Relaxed structures: F-43m ZnSe(100) on Pbam PbZrO3(001)

4 cells of ZnSe(100) on 1 of PbZrO3(001), with [010] along [100]; the film is strained by +4.6% and +4.2% in the plane and −5.1% along its normal. The learned potential PET-MAD placed the film on the substrate, for up to three pairs of terminations. DFT then relaxed up to 6 Å on each side of the interface, with the rest of the substrate held and the rest of the film rigid, and the same atoms of each slab alone.

The interface (72 O, 24 Pb, 28 Se, 28 Zn and 24 Zr atoms), relaxed in r2SCAN+rVV10:
176
Lattice="5.8805 0 0 0 11.8044 0 0 0 56" pbc="T T F"
Pb 0.816 1.592 7.057
Pb 3.759 4.315 7.056
Pb 1.85 7.668 7.398
O 4.185 7.847 7.36
O 1.24 9.854 7.36
Pb 4.792 10.034 7.393
O 4.606 2.264 7.523
O 1.671 3.641 7.522
O 0.28 0.316 8.949
O 3.228 5.578 8.955
O 0.258 6.092 9.191
O 3.192 11.617 9.187
Zr 4.489 7.271 9.326
Zr 1.544 10.436 9.325
Zr 4.364 1.495 9.46
Zr 1.427 4.406 9.459
O 2.529 8.52 9.465
O 5.467 9.186 9.464
O 2.973 2.888 9.966
O 0.034 3.013 9.964
Pb 1.242 1.543 11.447
Pb 4.179 4.365 11.447
O 4.12 7.146 11.389
O 1.182 10.557 11.388
O 4.71 1.018 11.469
O 1.774 4.884 11.47
Pb 1.685 7.46 11.457
Pb 4.629 10.252 11.46
O 0.182 2.816 13.231
O 3.122 3.086 13.231
O 2.759 8.718 13.231
O 5.699 8.989 13.231
Zr 4.36 1.469 13.496
Zr 1.42 4.433 13.496
Zr 4.46 7.371 13.496
Zr 1.52 10.335 13.496
O 2.94 0 13.677
O 0 5.902 13.677
O 0 0 13.884
O 2.94 5.902 13.884
Pb 1.189 1.45 15.541
O 4.562 1.858 15.541
O 1.622 4.045 15.541
Pb 4.129 4.452 15.541
Pb 1.752 7.352 15.541
O 4.259 7.76 15.541
O 1.319 9.947 15.541
Pb 4.692 10.354 15.541
O 0 0 17.199
O 2.94 5.902 17.199
O 2.94 0 17.406
O 0 5.902 17.406
Zr 4.36 1.469 17.587
Zr 1.42 4.433 17.587
Zr 4.46 7.371 17.587
Zr 1.52 10.335 17.587
O 0.182 2.816 17.852
O 3.122 3.086 17.852
O 2.759 8.718 17.852
O 5.699 8.989 17.852
O 4.705 1.11 19.638
Pb 1.231 1.52 19.638
Pb 4.172 4.382 19.638
O 1.764 4.792 19.638
O 4.116 7.013 19.638
Pb 1.709 7.422 19.638
Pb 4.649 10.284 19.638
O 1.176 10.694 19.638
O 0.182 2.816 21.424
O 3.122 3.086 21.424
O 2.759 8.718 21.424
O 5.699 8.989 21.424
Zr 4.36 1.469 21.689
Zr 1.42 4.433 21.689
Zr 4.46 7.371 21.689
Zr 1.52 10.335 21.689
O 2.94 0 21.87
O 0 5.902 21.87
O 0 0 22.077
O 2.94 5.902 22.077
Pb 1.189 1.45 23.734
O 4.562 1.858 23.734
O 1.622 4.045 23.734
Pb 4.129 4.452 23.734
Pb 1.752 7.352 23.734
O 4.259 7.76 23.734
O 1.319 9.947 23.734
Pb 4.692 10.354 23.734
O 0 0 25.392
O 2.94 5.902 25.392
O 0.001 5.903 25.536
O 2.942 0 25.568
Zr 4.356 1.472 25.77
Zr 1.425 4.438 25.77
Zr 4.455 7.364 25.769
Zr 1.525 10.337 25.768
O 0.141 2.845 26.064
O 3.091 3.067 26.099
O 2.789 8.737 26.099
O 5.743 8.955 26.067
O 4.657 1.108 27.833
O 1.554 4.785 27.832
O 4.332 7.019 27.832
O 1.226 10.691 27.833
Pb 1.272 1.592 27.886
Pb 4.32 4.329 27.917
Pb 1.547 7.484 27.898
Pb 4.607 10.215 27.884
O 3.006 2.979 29.511
O 2.865 8.807 29.514
O 5.821 8.881 29.55
O 0.052 2.929 29.551
Zr 4.352 1.441 29.785
Zr 1.528 4.448 29.795
Zr 4.352 7.357 29.793
Zr 1.529 10.359 29.785
O 2.95 11.793 29.908
O 2.961 5.881 30.006
O 0.012 5.91 30.146
O 0.007 0.003 30.195
Zn 5.88 5.9 32.075
Zn 0 11.802 32.112
Se 4.301 1.594 32.78
Se 1.559 4.299 32.781
Se 4.314 7.495 32.781
Se 1.573 10.198 32.78
Zn 5.872 2.948 34.135
Zn 2.937 5.896 34.097
Zn 0.001 8.845 34.135
Zn 2.937 11.798 34.105
Se 1.463 1.459 35.46
Se 4.406 4.433 35.461
Se 1.468 7.36 35.461
Se 4.412 10.334 35.46
Zn 2.936 2.945 36.784
Zn 5.878 5.896 36.794
Zn 2.938 8.848 36.784
Zn 5.878 11.799 36.795
Se 4.408 1.47 38.12
Se 1.467 4.421 38.12
Se 4.408 7.372 38.12
Se 1.467 10.323 38.12
Zn 5.878 2.946 39.459
Zn 2.937 5.897 39.459
Zn 5.878 8.848 39.459
Zn 2.937 11.799 39.459
Se 1.467 1.47 40.799
Se 4.408 4.421 40.799
Se 1.467 7.372 40.799
Se 4.408 10.323 40.799
Zn 2.937 2.946 42.138
Zn 5.878 5.897 42.138
Zn 2.937 8.848 42.138
Zn 5.878 11.799 42.138
Se 4.408 1.47 43.478
Se 1.467 4.421 43.478
Se 4.408 7.372 43.478
Se 1.467 10.323 43.478
Zn 5.878 2.946 44.817
Zn 2.937 5.897 44.817
Zn 5.878 8.848 44.817
Zn 2.937 11.799 44.817
Se 1.457 1.473 46.16
Se 4.411 4.413 46.159
Se 1.457 7.376 46.16
Se 4.411 10.315 46.159
Zn 2.932 2.946 47.516
Zn 5.874 5.895 47.517
Zn 2.932 8.848 47.516
Zn 5.874 11.797 47.517
Se 4.288 1.357 48.902
Se 1.59 4.547 48.905
Se 4.288 7.259 48.902
Se 1.59 10.449 48.905
Zn 5.875 2.957 48.974
Zn 5.875 8.859 48.974

The strained slab of F-43m ZnSe(100) alone (28 Se and 28 Zn atoms), relaxed in r2SCAN+rVV10:
56
Lattice="5.8805 0 0 0 11.8044 0 0 0 30.24" pbc="T T F"
Zn 5.877 5.898 6.949
Zn 5.876 11.8 6.947
Se 4.287 1.592 7.018
Se 1.587 4.301 7.018
Se 4.288 7.493 7.017
Se 1.587 10.204 7.017
Zn 5.879 2.944 8.403
Zn 2.939 5.896 8.402
Zn 5.88 8.846 8.403
Zn 2.939 11.798 8.402
Se 1.46 1.461 9.766
Se 4.416 4.428 9.766
Se 1.46 7.362 9.766
Se 4.416 10.329 9.766
Zn 2.939 2.943 11.095
Zn 5.88 5.894 11.11
Zn 2.939 8.845 11.095
Zn 5.879 11.796 11.11
Se 4.407 1.466 12.439
Se 1.467 4.417 12.439
Se 4.407 7.368 12.439
Se 1.467 10.319 12.439
Zn 5.877 2.941 13.778
Zn 2.937 5.892 13.778
Zn 5.877 8.843 13.778
Zn 2.937 11.794 13.778
Se 1.467 1.466 15.118
Se 4.407 4.417 15.118
Se 1.467 7.368 15.118
Se 4.407 10.319 15.118
Zn 2.937 2.941 16.457
Zn 5.877 5.892 16.457
Zn 2.937 8.843 16.457
Zn 5.877 11.794 16.457
Se 4.407 1.466 17.797
Se 1.467 4.417 17.797
Se 4.407 7.368 17.797
Se 1.467 10.319 17.797
Zn 5.877 2.941 19.137
Zn 2.937 5.892 19.137
Zn 5.877 8.843 19.137
Zn 2.937 11.794 19.137
Se 1.457 1.469 20.479
Se 4.41 4.409 20.478
Se 1.457 7.371 20.479
Se 4.41 10.311 20.478
Zn 2.931 2.942 21.835
Zn 5.873 5.891 21.837
Zn 2.931 8.844 21.835
Zn 5.873 11.793 21.837
Se 4.287 1.352 23.221
Se 1.59 4.543 23.225
Se 4.287 7.255 23.221
Se 1.59 10.445 23.225
Zn 5.874 2.953 23.293
Zn 5.874 8.855 23.293

The interface (72 O, 24 Pb, 28 Se, 28 Zn and 24 Zr atoms), relaxed in r2SCAN+rVV10:
176
Lattice="5.8805 0 0 0 11.8044 0 0 0 56" pbc="T T F"
Pb 1.123 1.361 7.164
Pb 4.069 4.543 7.172
Pb 1.805 7.257 7.179
Pb 4.75 10.448 7.178
O 4.814 0.945 7.302
O 1.878 4.953 7.303
O 3.997 6.843 7.305
O 1.06 10.867 7.304
O 0.334 2.697 8.984
O 3.272 3.201 8.983
O 2.614 8.608 8.984
O 5.556 9.095 8.979
Zr 4.384 1.483 9.269
Zr 1.443 4.419 9.27
O 5.875 5.896 9.337
Zr 4.435 7.383 9.268
Zr 1.496 10.324 9.269
O 2.944 11.802 9.34
O 2.935 5.903 9.807
O 5.878 11.8 9.809
Pb 1.174 1.439 11.344
O 4.551 1.85 11.332
O 1.608 4.05 11.332
Pb 4.113 4.468 11.344
Pb 1.763 7.347 11.346
O 4.275 7.749 11.331
O 1.337 9.956 11.332
Pb 4.701 10.369 11.346
O 0 0 12.996
O 2.94 5.902 12.996
O 2.94 0 13.203
O 0 5.902 13.203
Zr 4.36 1.469 13.383
Zr 1.42 4.433 13.383
Zr 4.46 7.371 13.383
Zr 1.52 10.335 13.383
O 0.182 2.816 13.649
O 3.122 3.086 13.649
O 2.759 8.718 13.649
O 5.699 8.989 13.649
O 4.705 1.11 15.434
Pb 1.231 1.52 15.434
Pb 4.172 4.382 15.434
O 1.764 4.792 15.434
O 4.116 7.013 15.434
Pb 1.709 7.422 15.434
Pb 4.649 10.284 15.434
O 1.176 10.694 15.434
O 0.182 2.816 17.22
O 3.122 3.086 17.22
O 2.759 8.718 17.22
O 5.699 8.989 17.22
Zr 4.36 1.469 17.486
Zr 1.42 4.433 17.486
Zr 4.46 7.371 17.486
Zr 1.52 10.335 17.486
O 2.94 0 17.666
O 0 5.902 17.666
O 0 0 17.873
O 2.94 5.902 17.873
Pb 1.189 1.45 19.531
O 4.562 1.858 19.531
O 1.622 4.045 19.531
Pb 4.129 4.452 19.531
Pb 1.752 7.352 19.531
O 4.259 7.76 19.531
O 1.319 9.947 19.531
Pb 4.692 10.354 19.531
O 0 0 21.189
O 2.94 5.902 21.189
O 2.94 0 21.396
O 0 5.902 21.396
Zr 4.36 1.469 21.576
Zr 1.42 4.433 21.576
Zr 4.46 7.371 21.576
Zr 1.52 10.335 21.576
O 0.182 2.816 21.841
O 3.122 3.086 21.841
O 2.759 8.718 21.841
O 5.699 8.989 21.841
O 4.705 1.11 23.627
Pb 1.231 1.52 23.627
Pb 4.172 4.382 23.627
O 1.764 4.792 23.627
O 4.116 7.013 23.627
Pb 1.709 7.422 23.627
Pb 4.649 10.284 23.627
O 1.176 10.694 23.627
O 0.159 2.836 25.413
O 3.105 3.065 25.368
O 2.773 8.735 25.368
O 5.719 8.971 25.417
Zr 4.39 1.471 25.673
Zr 1.433 4.424 25.661
Zr 4.448 7.38 25.661
Zr 1.491 10.335 25.674
O 0.001 5.902 25.888
O 2.949 11.796 25.852
O 0.004 0.001 26.128
O 2.942 5.9 26.08
O 4.306 1.823 27.733
O 1.647 4.048 27.721
O 4.234 7.758 27.721
O 1.587 9.978 27.733
Pb 1.411 1.375 27.821
Pb 4.181 4.513 27.767
Pb 1.7 7.292 27.763
Pb 4.458 10.437 27.804
O 2.939 5.902 29.4
O 5.876 5.896 29.446
O 5.88 11.799 29.36
O 2.941 0.001 29.51
Zr 4.436 1.496 29.686
Zr 1.379 4.407 29.675
Zr 4.503 7.4 29.674
Zr 1.446 10.305 29.685
O 0.09 2.863 29.803
O 5.81 8.925 29.808
O 3.011 3.018 30.069
O 2.886 8.794 30.072
Zn 2.968 2.981 31.988
Zn 2.922 8.826 31.991
Se 4.514 1.357 32.678
Se 1.369 4.551 32.67
Se 4.518 7.252 32.671
Se 1.372 10.447 32.678
Zn 2.943 -0.001 34.025
Zn 0.007 2.949 33.998
Zn 2.944 5.902 34.025
Zn 0.001 8.854 33.998
Se 1.477 1.486 35.355
Se 4.412 4.415 35.353
Se 1.476 7.387 35.353
Se 4.411 10.317 35.355
Zn 0.004 -0.001 36.677
Zn 2.945 2.95 36.688
Zn 0.004 5.901 36.678
Zn 2.944 8.852 36.688
Se 4.414 1.474 38.013
Se 1.474 4.425 38.013
Se 4.414 7.377 38.013
Se 1.474 10.328 38.013
Zn 0.004 2.95 39.353
Zn 2.944 5.901 39.353
Zn 0.004 8.852 39.353
Zn 2.944 11.803 39.353
Se 1.474 1.474 40.692
Se 4.414 4.425 40.692
Se 1.474 7.377 40.692
Se 4.414 10.328 40.692
Zn 2.944 2.95 42.032
Zn 0.004 5.901 42.032
Zn 2.944 8.852 42.032
Zn 0.004 11.803 42.032
Se 4.414 1.474 43.372
Se 1.474 4.425 43.372
Se 4.414 7.377 43.372
Se 1.474 10.328 43.372
Zn 0.004 2.95 44.711
Zn 2.944 5.901 44.711
Zn 0.004 8.852 44.711
Zn 2.944 11.803 44.711
Se 1.477 1.466 46.053
Se 4.404 4.429 46.054
Se 1.477 7.368 46.053
Se 4.404 10.331 46.054
Zn 5.878 -0.001 47.41
Zn 2.94 2.948 47.411
Zn 5.878 5.901 47.41
Zn 2.94 8.851 47.411
Se 4.537 1.6 48.799
Se 1.354 4.312 48.796
Se 4.537 7.503 48.799
Se 1.354 10.214 48.796
Zn 2.941 0.01 48.868
Zn 2.941 5.912 48.868

The interface (72 O, 24 Pb, 28 Se, 28 Zn and 24 Zr atoms), relaxed in r2SCAN+rVV10:
176
Lattice="5.8805 0 0 0 11.8044 0 0 0 56" pbc="T T F"
O 0.055 2.835 7.127
O 2.994 3.064 7.129
O 2.888 8.742 7.125
O 5.832 8.959 7.115
O 2.938 0.002 7.402
Zr 4.312 1.585 7.429
Zr 1.372 4.317 7.431
O 5.872 5.895 7.407
Zr 4.505 7.492 7.429
Zr 1.564 10.216 7.432
O 2.937 5.903 7.712
O 0.001 11.802 7.712
Pb 1.255 1.322 9.227
Pb 4.201 4.589 9.224
Pb 1.68 7.224 9.236
Pb 4.617 10.495 9.243
O 4.401 1.775 9.369
O 1.453 4.12 9.37
O 4.426 7.681 9.369
O 1.484 10.019 9.371
O 0.002 0 10.966
O 2.937 5.905 10.963
O 5.878 5.901 11.305
O 2.945 11.802 11.302
Zr 4.368 1.481 11.445
Zr 1.427 4.426 11.444
Zr 4.452 7.381 11.444
Zr 1.513 10.328 11.445
O 0.182 2.816 11.702
O 3.122 3.086 11.702
O 2.759 8.718 11.702
O 5.699 8.989 11.702
O 4.705 1.11 13.488
Pb 1.231 1.52 13.488
Pb 4.172 4.382 13.488
O 1.764 4.792 13.488
O 4.116 7.013 13.488
Pb 1.709 7.422 13.488
Pb 4.649 10.284 13.488
O 1.176 10.694 13.488
O 0.182 2.816 15.274
O 3.122 3.086 15.274
O 2.759 8.718 15.274
O 5.699 8.989 15.274
Zr 4.36 1.469 15.539
Zr 1.42 4.433 15.539
Zr 4.46 7.371 15.539
Zr 1.52 10.335 15.539
O 2.94 0 15.719
O 0 5.902 15.719
O 0 0 15.926
O 2.94 5.902 15.926
Pb 1.189 1.45 17.584
O 4.562 1.858 17.584
O 1.622 4.045 17.584
Pb 4.129 4.452 17.584
Pb 1.752 7.352 17.584
O 4.259 7.76 17.584
O 1.319 9.947 17.584
Pb 4.692 10.354 17.584
O 0 0 19.242
O 2.94 5.902 19.242
O 2.94 0 19.449
O 0 5.902 19.449
Zr 4.36 1.469 19.63
Zr 1.42 4.433 19.63
Zr 4.46 7.371 19.63
Zr 1.52 10.335 19.63
O 0.182 2.816 19.895
O 3.122 3.086 19.895
O 2.759 8.718 19.895
O 5.699 8.989 19.895
O 4.705 1.11 21.681
Pb 1.231 1.52 21.681
Pb 4.172 4.382 21.681
O 1.764 4.792 21.681
O 4.116 7.013 21.681
Pb 1.709 7.422 21.681
Pb 4.649 10.284 21.681
O 1.176 10.694 21.681
O 0.182 2.816 23.467
O 3.122 3.086 23.467
O 2.759 8.718 23.467
O 5.699 8.989 23.467
Zr 4.36 1.469 23.732
Zr 1.42 4.433 23.732
Zr 4.46 7.371 23.732
Zr 1.52 10.335 23.732
O 2.94 0 23.912
O 0 5.902 23.912
O 0 0 24.119
O 2.94 5.902 24.119
Pb 1.175 1.445 25.778
O 4.538 1.842 25.785
O 1.637 4.053 25.777
Pb 4.103 4.468 25.763
Pb 1.758 7.327 25.78
O 4.297 7.737 25.792
O 1.289 9.956 25.771
Pb 4.727 10.348 25.768
O 2.964 5.892 27.354
O 5.851 11.792 27.392
O 2.913 0.033 27.806
Zr 4.39 1.487 27.824
Zr 1.426 4.405 27.848
O 0.017 5.923 27.79
Zr 4.428 7.379 27.844
Zr 1.526 10.284 27.83
O 0.281 2.712 28.083
O 3.195 3.128 28.105
O 2.668 8.611 28.075
O 5.619 9.031 28.099
O 1.082 10.812 29.742
Pb 1.3 1.275 29.829
O 1.905 4.951 29.756
O 4.755 1.089 29.911
Pb 4.062 4.436 29.93
O 4.013 6.931 29.922
Pb 1.656 7.216 29.884
Pb 4.784 10.421 29.921
Zn 4.465 1.379 31.826
Zn 4.404 7.264 31.812
Se 2.938 2.963 32.615
Se 2.902 8.88 32.636
Se 0.138 5.789 32.652
Se 0.115 11.659 32.769
Zn 4.476 4.39 34.014
Zn 1.51 7.338 34.025
Zn 1.522 1.434 34.061
Zn 4.422 10.245 34.072
Se 0.051 2.916 35.365
Se 2.987 5.847 35.352
Se 0.042 8.791 35.382
Se 2.981 11.758 35.386
Zn 4.465 1.43 36.698
Zn 1.523 4.386 36.697
Zn 4.449 7.315 36.696
Zn 1.506 10.275 36.702
Se 2.986 2.901 38.03
Se 0.045 5.852 38.03
Se 2.986 8.803 38.03
Se 0.045 11.754 38.03
Zn 1.516 1.425 39.369
Zn 4.456 4.376 39.369
Zn 1.516 7.327 39.369
Zn 4.456 10.278 39.369
Se 0.045 2.901 40.709
Se 2.986 5.852 40.709
Se 0.045 8.803 40.709
Se 2.986 11.754 40.709
Zn 4.456 1.425 42.048
Zn 1.516 4.376 42.048
Zn 4.456 7.327 42.048
Zn 1.516 10.278 42.048
Se 2.986 2.901 43.388
Se 0.045 5.852 43.388
Se 2.986 8.803 43.388
Se 0.045 11.754 43.388
Zn 1.516 1.425 44.727
Zn 4.456 4.376 44.727
Zn 1.516 7.327 44.727
Zn 4.456 10.278 44.727
Se 0.035 2.904 46.07
Se 2.989 5.843 46.069
Se 0.035 8.806 46.07
Se 2.989 11.746 46.069
Zn 4.452 1.423 47.428
Zn 1.51 4.377 47.426
Zn 4.452 7.326 47.428
Zn 1.51 10.279 47.426
Se 0.168 0.075 48.816
Se 2.866 2.787 48.812
Se 0.168 5.978 48.816
Se 2.866 8.689 48.812
Zn 4.453 4.388 48.884
Zn 4.453 10.29 48.884
